Relaxed structures from a DFT study of the aqueous equilibrium [Fe(C2H3O2)(H2O)5]²⁺ ⇌ [Fe(C2H3O2)(OH)(H2O)4]⁺ + H⁺; ligand, in any protonation state: acetate

They can include metastable forms and fragments. Learned potentials proposed many of the starting structures.

A dissolved species (2 C, 1 Fe, 13 H and 7 O atoms, charge +2, sextet), relaxed in B3LYP-D4 in a continuum of water:
23
pbc="F F F"
Fe 0.039 0.579 0.428
O 0.111 -1.231 -0.16
C -0.381 -1.914 -1.161
C 0.069 -3.342 -1.246
O -1.168 -1.409 -1.975
H -0.21 -3.862 -0.315
H 1.167 -3.371 -1.32
H -0.383 -3.845 -2.109
O -1.429 0.942 -0.935
O 1.526 0.293 1.822
O 1.492 1.231 -0.914
O -1.364 0.2 1.909
O -0.071 2.581 1.055
H -1.468 0.125 -1.529
H -1.371 1.738 -1.491
H 2.198 -0.388 1.642
H 1.993 1.074 2.168
H 1.17 1.687 -1.712
H 2.216 1.776 -0.559
H -1.15 0.497 2.811
H -2.274 0.494 1.729
H -0.911 2.881 1.444
H 0.2 3.265 0.419

A dissolved species (2 C, 1 Fe, 15 H and 8 O atoms, charge +2, sextet), relaxed in B3LYP-D4 in a continuum of water:
26
pbc="F F F"
Fe -0.547 0.043 -0.341
O 1.155 0.452 0.405
C 2.016 -0.112 1.211
C 3.22 0.723 1.539
O 1.846 -1.251 1.668
H 2.888 1.658 2.018
H 3.904 0.182 2.203
H 3.734 0.999 0.606
O -1.383 0.309 1.711
O -0.414 -1.956 0.539
O 0.113 1.258 -2.062
O 0.221 -1.35 -1.83
O -2.433 -0.575 -0.96
O -1.478 1.976 -0.206
H -0.782 -0.032 2.395
H -2.221 -0.166 1.847
H 0.426 -1.88 1.082
H -1.129 -2.17 1.16
H -0.488 1.236 -2.826
H 0.977 0.972 -2.406
H -0.098 -1.241 -2.742
H -0.004 -2.257 -1.561
H -3.042 0.093 -1.318
H -2.495 -1.355 -1.537
H -1.78 2.402 -1.026
H -2.207 2.043 0.432

A dissolved species (2 C, 1 Fe, 11 H and 6 O atoms, charge +2, sextet), relaxed in B3LYP-D4 in a continuum of water:
20
pbc="F F F"
Fe -0.315 -0.179 -0.482
O 0.132 1.283 0.826
C 0.852 0.501 1.558
C 1.533 1.003 2.777
O 0.93 -0.697 1.15
H 2.275 1.76 2.475
H 0.795 1.503 3.423
H 2.028 0.185 3.314
O -1.516 0.672 -1.88
O 1.281 0.344 -1.662
O -2.02 -0.654 0.556
O -0.181 -2.104 -1.13
H -1.204 0.892 -2.775
H -2.474 0.502 -1.92
H 1.382 -0.109 -2.518
H 1.44 1.292 -1.822
H -2.598 -1.342 0.182
H -2.596 0.075 0.847
H 0.585 -2.635 -0.845
H -0.328 -2.293 -2.074

A dissolved species (2 C, 1 Fe, 13 H and 7 O atoms, charge +2, sextet), relaxed in B3LYP-D4 in a continuum of water:
23
pbc="F F F"
Fe 0.336 -0.094 0.634
O -0.056 0.605 -1.093
C -1.109 0.654 -1.869
C -0.862 1.178 -3.252
O -2.229 0.295 -1.476
H -1.785 1.173 -3.844
H -0.463 2.202 -3.18
H -0.092 0.561 -3.74
O 0.445 -2.063 -0.046
O -1.663 -0.285 0.984
O 2.369 0.061 0.356
O 0.374 1.76 1.56
O 0.712 -0.892 2.539
H -0.392 1.987 2.117
H 1.192 -2.599 0.275
H 0.385 -0.386 3.303
H 2.719 -0.027 -0.548
H -2.119 -0.151 0.093
H 0.458 -1.819 2.692
H 1.169 1.986 2.075
H -0.355 -2.602 0.082
H 2.961 -0.439 0.944
H -1.996 -1.102 1.393

A dissolved species (2 C, 1 Fe, 13 H and 7 O atoms, charge +2, sextet), relaxed in B3LYP-D4 in a continuum of water:
23
pbc="F F F"
Fe 0.53 0.532 -0.073
O -1.095 -0.416 0.196
C -1.583 -1.575 -0.173
C -2.934 -1.906 0.385
O -0.963 -2.334 -0.931
H -3.646 -1.116 0.1
H -2.876 -1.912 1.485
H -3.281 -2.88 0.019
O 2.39 1.474 -0.263
O 1.121 -0.876 -1.434
O -0.134 1.699 -1.649
O 1.475 -0.466 1.493
O -0.057 2.087 1.161
H 1.887 0.08 2.185
H 2.57 1.918 -1.11
H -0.71 1.89 1.856
H -0.169 2.663 -1.519
H 2.007 -1.262 -1.323
H 3.189 0.966 -0.041
H 0.64 2.628 1.573
H 0.277 1.546 -2.518
H 0.44 -1.618 -1.371
H 0.921 -1.122 1.952

A dissolved species (2 C, 1 Fe, 13 H and 7 O atoms, charge +2, sextet), relaxed in B3LYP-D4 in a continuum of water:
23
pbc="F F F"
Fe -0.82 -0.316 -0.052
O 1.217 1.884 1.296
C 1.803 1.047 0.497
C 3.278 1.187 0.338
O 1.176 0.138 -0.099
H 3.753 0.559 1.11
H 3.591 2.227 0.496
H 3.589 0.819 -0.648
O -0.366 -1.82 -1.454
O -2.783 -1.035 -0.227
O -1.207 1.032 1.172
O -0.387 -1.726 1.427
O -1.184 0.936 -1.694
H 0.217 1.679 1.355
H 0.464 -1.719 -1.953
H -1.044 -2.08 -2.1
H -2.898 -1.999 -0.297
H -3.394 -0.74 0.471
H -1.929 1.666 1.023
H -0.878 -1.629 2.262
H -0.451 -2.664 1.176
H -0.97 1.876 -1.562
H -0.775 0.677 -2.538

A dissolved species (2 C, 1 Fe, 11 H and 6 O atoms, charge +2, sextet), relaxed in B3LYP-D4 in a continuum of water:
20
pbc="F F F"
Fe -0.368 0.469 0.101
O 0.179 -1.036 -1.122
C 1.068 -1.472 -0.296
C 1.872 -2.684 -0.594
O 1.175 -0.809 0.78
H 2.153 -2.698 -1.657
H 2.756 -2.732 0.052
H 1.235 -3.564 -0.401
O 0.954 1.743 -0.82
O -1.828 -0.697 0.951
O -0.179 1.496 1.85
O -1.855 1.471 -0.848
H 0.947 2.679 -0.549
H 1.003 1.732 -1.793
H -2.384 -0.295 1.641
H -2.421 -1.194 0.359
H -0.462 2.427 1.884
H 0.669 1.436 2.325
H -2.79 1.393 -0.588
H -1.725 2.335 -1.275

A dissolved species (2 C, 1 Fe, 13 H and 7 O atoms, charge +2, sextet), relaxed in B3LYP-D4 in a continuum of water:
23
pbc="F F F"
Fe 0.618 -0.331 -0.079
O -0.804 0.942 -0.074
C -2.109 0.872 -0.124
C -2.827 2.183 -0.001
O -2.704 -0.207 -0.266
H -2.555 2.655 0.956
H -3.913 2.041 -0.057
H -2.49 2.855 -0.805
O -0.698 -1.805 -0.535
O 2.003 1.119 0.384
O 1.045 -0.06 -2.092
O 0.434 -0.769 1.949
O 2.157 -1.762 -0.098
H 1.694 1.912 0.858
H 2.861 -1.666 -0.763
H -1.619 -1.4 -0.43
H 0.9 -0.824 -2.678
H 1.215 -0.626 2.511
H 1.924 0.296 -2.316
H 0.089 -1.652 2.171
H 2.594 -1.978 0.744
H 2.843 0.85 0.795
H -0.66 -2.647 -0.049

A dissolved species with 12 outer waters (2 C, 1 Fe, 37 H and 19 O atoms, charge +2, sextet), relaxed in B3LYP-D4 in a continuum of water:
59
pbc="F F F"
Fe 0.566 0.49 -0.753
O 0.088 1.111 -2.553
C -0.964 1.061 -3.304
C -0.841 1.74 -4.64
O -2.019 0.488 -2.955
H -1.772 1.659 -5.214
H -0.585 2.8 -4.486
H -0.012 1.283 -5.201
O 0.82 -1.45 -1.531
O -1.4 0.202 -0.399
O 2.55 0.89 -1.128
O 0.444 2.307 0.143
O 1.029 -0.344 1.113
H -0.332 2.446 0.757
H 0.998 -2.128 -0.827
H 0.417 -0.08 1.859
H 2.931 0.297 -1.833
H -1.889 0.176 -1.261
H 1.067 -1.338 1.108
H 1.259 2.678 0.599
H 0.008 -1.779 -2.023
H 3.124 0.811 -0.316
H -1.787 -0.441 0.27
O -1.448 -3.825 0.945
H -1.643 -4.441 1.667
H -1.852 -2.964 1.215
O 6 -0.488 2.007
H 6.064 -0.701 2.951
H 6.177 -1.329 1.555
O -1.615 2.596 1.824
H -1.699 3.45 2.276
H -2.496 2.419 1.391
O 3.655 0.708 1.281
H 4.476 0.234 1.562
H 2.888 0.161 1.54
O 2.627 3.229 1.316
H 2.464 3.565 2.21
H 3.123 2.384 1.438
O -0.727 0.327 2.991
H -0.488 0.393 3.927
H -1.07 1.216 2.716
O -3.956 2.047 0.607
H -3.736 1.842 -0.315
H -4.328 1.21 0.968
O -2.348 -1.319 1.512
H -1.851 -0.843 2.217
H -3.293 -1.062 1.627
O -1.348 -2.28 -2.812
H -1.909 -2.794 -2.209
H -1.806 -1.422 -2.916
O 1.072 -2.974 0.65
H 1.757 -3.613 0.896
H 0.186 -3.405 0.811
O -4.93 -0.356 1.67
H -5.593 -0.807 1.121
H -5.337 -0.287 2.548
O 3.11 -0.895 -3.04
H 3.85 -1.506 -2.906
H 2.325 -1.35 -2.665

A dissolved species with 12 outer waters (2 C, 1 Fe, 37 H and 19 O atoms, charge +2, sextet), relaxed in B3LYP-D4 in a continuum of water:
59
pbc="F F F"
Fe -0.037 1.007 -0.186
O 1.881 3.05 1.589
C 2.532 2.394 0.681
C 4.005 2.627 0.601
O 1.974 1.574 -0.083
H 4.492 1.883 1.253
H 4.266 3.63 0.961
H 4.359 2.468 -0.426
O 0.66 -0.158 -1.747
O -1.958 0.326 -0.412
O -0.415 2.125 1.336
O 0.416 -0.589 1.11
O -0.355 2.55 -1.503
H 0.866 2.763 1.568
H 1.552 -0.612 -1.597
H 0.087 -0.83 -2.209
H -2.091 -0.644 -0.617
H -2.54 0.502 0.377
H -1.199 2.72 1.277
H -0.057 -0.475 1.97
H 0.221 -1.527 0.797
H -1.279 2.943 -1.547
H -0.031 2.389 -2.429
O -0.096 -3.063 0.39
H 0.469 -3.398 -0.347
H -0.005 -3.696 1.143
O 1.312 -3.66 -1.894
H 0.635 -3.242 -2.475
H 1.464 -4.55 -2.246
O -3.419 0.752 1.812
H -4.227 0.244 1.979
H -2.765 0.482 2.498
O -2.753 3.644 -1.465
H -2.932 3.581 -0.494
H -3.436 3.102 -1.888
O -1.086 0.317 3.207
H -0.83 0.432 4.134
H -0.803 1.139 2.73
O 0.128 -4.794 2.496
H -0.662 -4.79 3.06
H 0.855 -4.565 3.097
O -2.312 -2.269 -0.879
H -1.616 -2.697 -0.316
H -3.159 -2.687 -0.664
O -2.897 3.373 1.237
H -3.226 4.048 1.849
H -3.28 2.515 1.533
O 3.185 -1.029 1.331
H 2.228 -0.818 1.394
H 3.299 -1.832 1.861
O 2.914 -1.446 -1.395
H 3.097 -1.384 -0.427
H 2.535 -2.34 -1.54
O -0.674 -2.101 -3.01
H -1.019 -1.954 -3.904
H -1.453 -2.247 -2.421
O 0.704 1.73 -3.833
H 0.919 0.951 -3.278
H 1.558 2.142 -4.038

A dissolved species (2 C, 1 Fe, 12 H and 7 O atoms, charge +1, sextet), relaxed in B3LYP-D4 in a continuum of water:
22
pbc="F F F"
Fe -0.656 0.469 -0.271
O 0.093 -0.675 1.14
C 1.202 -1.327 1.291
C 1.317 -2.128 2.561
O 2.125 -1.302 0.452
H 2.273 -2.662 2.609
H 1.222 -1.451 3.424
H 0.482 -2.844 2.615
O -1.154 1.674 -1.991
O -1.281 -1.237 -1.388
O 0.253 2.185 0.61
O -2.318 0.75 0.477
O 1.182 0.324 -1.337
H -1.895 2.287 -1.852
H -0.427 2.214 -2.344
H -0.752 -1.456 -2.174
H -2.206 -1.211 -1.687
H 1.025 2.53 0.129
H -0.341 2.943 0.741
H -2.995 1.277 0.025
H 1.706 -0.337 -0.786
H 1.144 -0.022 -2.243

A dissolved species (2 C, 1 Fe, 10 H and 6 O atoms, charge +1, sextet), relaxed in B3LYP-D4 in a continuum of water:
19
pbc="F F F"
Fe 0.612 0.578 0.382
O -0.073 -1.208 1.112
C -0.843 -1.447 0.107
C -1.674 -2.687 0.081
O -0.862 -0.586 -0.816
H -2.133 -2.833 -0.904
H -2.465 -2.59 0.843
H -1.057 -3.555 0.354
O 0.658 2.086 -1.08
O 1.775 1.169 1.663
O 2.063 -0.404 -0.785
O -1.075 1.578 1.152
H -0.18 2.55 -1.251
H 1.015 1.838 -1.951
H 2.266 2 1.558
H 2.93 0.032 -0.844
H 1.811 -0.639 -1.694
H -0.916 2.471 1.502
H -1.851 1.646 0.57

A dissolved species (2 C, 1 Fe, 12 H and 7 O atoms, charge +1, sextet), relaxed in B3LYP-D4 in a continuum of water:
22
pbc="F F F"
Fe -0.636 0.541 -0.247
O 0.084 -0.597 1.185
C 1.185 -1.257 1.357
C 1.272 -2.05 2.634
O 2.119 -1.248 0.531
H 2.239 -2.561 2.719
H 1.124 -1.377 3.492
H 0.456 -2.789 2.654
O -1.14 1.708 -1.987
O -1.263 -1.211 -1.298
O 0.295 2.267 0.58
O -2.289 0.885 0.492
O 1.216 0.37 -1.292
H -0.666 1.499 -2.809
H -2.084 1.714 -2.219
H -0.592 -1.611 -1.876
H -2.056 -1.1 -1.85
H -0.294 3.028 0.713
H 1.056 2.601 0.075
H -2.925 1.475 0.057
H 1.727 -0.287 -0.724
H 1.174 0 -2.189

A dissolved species (2 C, 1 Fe, 12 H and 7 O atoms, charge +1, sextet), relaxed in B3LYP-D4 in a continuum of water:
22
pbc="F F F"
Fe 0.235 -0.339 -1.048
O -0.285 0.148 0.848
C -0.141 1.22 1.545
C -0.65 1.163 2.963
O 0.384 2.265 1.095
H -1.731 0.953 2.949
H -0.163 0.329 3.491
H -0.461 2.104 3.494
O -0.531 -2.262 -0.515
O 0.908 1.602 -1.325
O 2.107 -0.895 -0.203
O -1.713 0.315 -1.576
O 0.69 -0.903 -2.744
H 0.692 -1.84 -2.993
H -2.374 0.27 -0.863
H 1.844 1.679 -1.572
H -1.033 -2.725 -1.207
H 2.545 -1.661 -0.611
H -2.114 -0.119 -2.348
H 0.797 2.027 -0.406
H 2.094 -1.068 0.754
H -1.1 -2.263 0.274

A dissolved species (2 C, 1 Fe, 10 H and 6 O atoms, charge +1, sextet), relaxed in B3LYP-D4 in a continuum of water:
19
pbc="F F F"
Fe -0.266 -0.985 -0.333
O 0.639 0.464 0.554
C 1.026 1.658 0.204
C 1.734 2.442 1.272
O 0.826 2.123 -0.932
H 2.031 3.431 0.904
H 1.067 2.548 2.143
H 2.621 1.88 1.606
O -0.425 0.163 -2.062
O 0.847 -2.304 -0.906
O -0.627 -1.784 1.59
O -2.269 -1.297 -0.645
H 0.062 1.018 -1.826
H 0.018 -0.219 -2.838
H 0.489 -3.056 -1.409
H -1.133 -1.228 2.207
H -1.035 -2.667 1.627
H -2.743 -0.713 -1.262
H -2.861 -1.475 0.106

A dissolved species (2 C, 1 Fe, 10 H and 6 O atoms, charge +1, sextet), relaxed in B3LYP-D4 in a continuum of water:
19
pbc="F F F"
Fe 0.253 -0.393 0.999
O -0.662 0.59 -0.392
C -1.068 0.33 -1.601
C -1.649 1.495 -2.352
O -0.981 -0.803 -2.106
H -0.873 2.268 -2.465
H -2.014 1.185 -3.338
H -2.469 1.936 -1.764
O 1.834 -1.466 1.861
O 0.012 -2.099 -0.118
O -0.843 -0.407 2.453
O 1.569 1.215 1.09
H -1.696 0.056 2.417
H 2.501 -1.839 1.259
H 1.196 2.093 0.896
H 0.784 -2.666 -0.282
H -0.349 -1.786 -1.012
H 2.126 1.316 1.882
H 2.33 -1.025 2.573

A dissolved species (2 C, 1 Fe, 12 H and 7 O atoms, charge +1, sextet), relaxed in B3LYP-D4 in a continuum of water:
22
pbc="F F F"
Fe -0.581 0.135 0.602
O -0.202 -0.238 -1.292
C 0.879 -0.403 -1.986
C 0.676 -0.646 -3.458
O 2.021 -0.362 -1.486
H 0.157 0.22 -3.898
H 0.023 -1.522 -3.596
H 1.633 -0.806 -3.969
O -0.506 -1.946 1.054
O 1.505 0.061 1.018
O -0.304 2.229 0.293
O -0.639 0.552 2.718
O -2.418 0.22 0.476
H 0.253 -2.226 1.594
H -1.296 -2.3 1.497
H 1.903 -0.074 0.101
H 1.91 0.859 1.393
H 0.469 2.63 0.725
H -1.067 2.774 0.552
H -1.487 0.356 3.151
H 0.039 0.104 3.252
H -2.969 0.384 1.258

A dissolved species (2 C, 1 Fe, 10 H and 6 O atoms, charge +1, sextet), relaxed in B3LYP-D4 in a continuum of water:
19
pbc="F F F"
Fe -0.245 0.725 0.516
O 0.078 -0.919 -0.952
C 1.096 -1.241 -0.277
C 1.958 -2.412 -0.617
O 1.361 -0.524 0.758
H 3.019 -2.142 -0.511
H 1.745 -3.216 0.107
H 1.748 -2.774 -1.631
O 0.831 1.913 -0.848
O -1.514 -0.65 1.483
O -0.096 1.873 1.931
O -1.964 1.366 -0.504
H 0.685 2.873 -0.792
H 0.757 1.679 -1.789
H -1.98 -1.287 0.914
H -2.183 -0.275 2.08
H -0.743 2.582 2.079
H -1.84 1.683 -1.415
H -2.712 0.745 -0.53

A dissolved species (2 C, 1 Fe, 12 H and 7 O atoms, charge +1, sextet), relaxed in B3LYP-D4 in a continuum of water:
22
pbc="F F F"
Fe 0.523 -0.833 -0.539
O -0.514 0.56 0.499
C -0.602 1.841 0.396
C -1.48 2.529 1.409
O -0.002 2.5 -0.485
H -2.495 2.106 1.357
H -1.517 3.612 1.237
H -1.093 2.324 2.42
O 1.212 0.663 -1.802
O 1.444 -2.185 -1.392
O -0.319 -2.187 0.883
O -1.208 -0.988 -1.755
O 2.092 -0.429 0.84
H 2.178 0.757 -1.834
H 0.834 1.515 -1.392
H 1.545 -3.065 -0.996
H -1.088 -1.84 1.368
H -0.589 -3.054 0.536
H -1.361 -1.855 -2.166
H -2.046 -0.738 -1.328
H 2.676 -1.177 1.051
H 1.808 -0.057 1.692

A dissolved species (2 C, 1 Fe, 10 H and 6 O atoms, charge +1, sextet), relaxed in B3LYP-D4 in a continuum of water:
19
pbc="F F F"
Fe 0.571 0.017 -0.726
O -0.206 1.6 0.317
C -0.847 0.868 1.16
C -1.692 1.503 2.215
O -0.742 -0.384 1.027
H -1.941 0.783 3.004
H -2.623 1.852 1.738
H -1.182 2.382 2.633
O -1.199 -0.152 -1.858
O 2.157 -0.167 0.644
O 1.554 0.81 -2.048
O 0.817 -2.041 -1.072
H 0.02 -2.537 -1.325
H 3.024 -0.4 0.272
H 2.018 0.29 -2.724
H -1.902 -0.723 -1.504
H -1.095 -0.391 -2.794
H 2.02 -0.754 1.408
H 1.25 -2.556 -0.369

A dissolved species with 12 outer waters (2 C, 1 Fe, 36 H and 19 O atoms, charge +1, sextet), relaxed in B3LYP-D4 in a continuum of water:
58
pbc="F F F"
Fe 0.369 0.817 0.172
O -0.324 1.466 2.072
C -0.126 2.586 2.688
C -0.578 2.636 4.127
O 0.409 3.578 2.151
H -1.615 2.277 4.205
H 0.051 1.95 4.717
H -0.495 3.65 4.536
O -0.329 -1.065 0.669
O 1.047 2.72 -0.225
O 2.131 0.484 1.224
O -1.554 1.343 -0.487
O 0.962 0.213 -1.522
H 0.953 -0.763 -1.658
H -2.242 1.211 0.215
H 0.626 3.168 -1.014
H -0.964 -1.496 0.032
H 2.905 0.18 0.664
H -1.887 0.879 -1.298
H 0.833 3.242 0.605
H 2.056 -0.237 1.91
H -0.627 -1.212 1.598
O 3.447 0.695 -2.474
H 2.507 0.582 -2.174
H 3.498 0.23 -3.322
O 2.051 -1.694 2.798
H 1.113 -1.705 3.07
H 2.111 -2.254 1.992
O -3.13 1.027 1.687
H -2.275 1.085 2.155
H -3.423 0.112 1.821
O 2.58 -2.904 0.306
H 1.931 -2.871 -0.438
H 2.966 -3.792 0.273
O 0.014 3.777 -2.451
H -0.091 2.957 -2.992
H -0.885 4.118 -2.33
O -0.639 -0.981 3.34
H -1.445 -1.099 3.863
H -0.578 -0.021 3.136
O -2.364 0.076 -2.744
H -3.211 0.345 -3.131
H -1.655 0.483 -3.301
O -1.757 -2.177 -1.261
H -2.506 -2.806 -1.129
H -2.078 -1.453 -1.845
O -0.144 1.315 -3.665
H 0.369 1.12 -4.463
H 0.34 0.878 -2.905
O 4.143 -0.605 -0.137
H 4.007 -0.261 -1.051
H 3.707 -1.486 -0.107
O 0.869 -2.569 -1.823
H 1.066 -2.98 -2.677
H -0.112 -2.609 -1.712
O -3.81 -3.968 -0.896
H -3.596 -4.638 -0.227
H -4.622 -3.55 -0.568

A dissolved species with 12 outer waters (2 C, 1 Fe, 34 H and 18 O atoms, charge +1, sextet), relaxed in B3LYP-D4 in a continuum of water:
55
pbc="F F F"
Fe 0.531 -0.399 0.655
O 0.18 -1.734 2.247
C -0.643 -2.461 1.584
C -1.292 -3.644 2.224
O -0.854 -2.128 0.383
H -2.062 -4.073 1.571
H -1.727 -3.346 3.19
H -0.517 -4.399 2.429
O 0.312 0.277 -1.276
O 1.778 0.752 1.407
O 1.946 -1.726 -0.143
O -1.197 0.602 1.136
H -0.609 0.63 -1.446
H 0.504 -0.432 -1.949
H 1.636 1.106 2.321
H 2.852 -1.322 -0.095
H 1.749 -1.941 -1.09
H -1.098 1.463 1.662
H -1.729 0.819 0.327
O 1.17 1.712 3.897
H 1.828 2.06 4.516
H 0.777 0.906 4.324
O -0.04 -0.57 4.743
H 0.022 -1.096 3.914
H 0.42 -1.098 5.413
O -0.933 2.83 2.466
H -0.144 2.624 3.014
H -0.625 3.432 1.741
O -0.177 4.327 0.306
H -0.845 4.158 -0.391
H 0.635 3.84 0.026
O -1.66 -2.828 -2.111
H -1.958 -3.742 -2.237
H -1.48 -2.734 -1.146
O 4.139 -0.276 0.484
H 3.429 0.259 0.915
H 4.506 0.3 -0.205
O 0.915 -1.935 -2.633
H 1.3 -2.048 -3.535
H 0.04 -2.386 -2.619
O 2.001 -2.248 -5.133
H 2.853 -2.712 -5.115
H 2.194 -1.404 -5.573
O 2.136 2.913 -0.251
H 2.102 2.547 -1.148
H 2.023 2.127 0.339
O -2.177 1.125 -1.304
H -2.326 2.065 -1.552
H -2.744 0.531 -1.858
O -2.218 3.853 -1.652
H -2.004 4.202 -2.533
H -3.037 4.31 -1.4
O -3.489 -0.818 -2.675
H -2.862 -1.567 -2.53
H -3.529 -0.705 -3.637
